Relaxed surfaces of TbYSb2 (P4/mmm)

Miller indices refer to the conventional cell with roughly a = 4.4 Å, c = 6.2 Å. A slab's termination, or an adsorbate's site, needn't be the most stable one. Unless it was free, the lattice is the bulk crystal's, which may come from another functional.

A (001) slab (6 Sb, 3 Tb and 3 Y atoms), relaxed in r2SCAN with the first 4 atoms held:
12
Lattice="4.3927 0 0 0 4.3927 0 0 0 30.9102" pbc="T T F"
Tb 0 0 13.902
Sb 2.196 2.196 13.902
Sb 0 0 17.008
Y 2.196 2.196 17.008
Sb 2.196 2.196 7.592
Tb 0 0 7.811
Sb 0 0 10.815
Y 2.196 2.196 10.777
Tb 0 0 20.137
Sb 2.196 2.196 20.09
Y 2.196 2.196 23.097
Sb 0 0 23.322

A (110) slab (10 Sb, 5 Tb and 5 Y atoms), relaxed in r2SCAN:
20
Lattice="6.2121 0 0 0 6.2122 0 0 0 27.8045" pbc="T T F"
Sb 0 0 7.592
Sb 3.106 3.106 7.588
Y 3.106 0 7.815
Tb 0 3.106 7.809
Tb 0 0 10.774
Sb 3.106 0 10.821
Sb 0 3.106 10.815
Y 3.106 3.106 10.772
Sb 0 0 13.902
Y 3.106 0 13.902
Tb 0 3.106 13.902
Sb 3.106 3.106 13.902
Tb 0 0 17.031
Sb 3.106 0 16.984
Sb 0 3.106 16.989
Y 3.106 3.106 17.032
Y 3.106 0 19.989
Tb 0 3.106 19.995
Sb 0 0 20.212
Sb 3.106 3.106 20.217
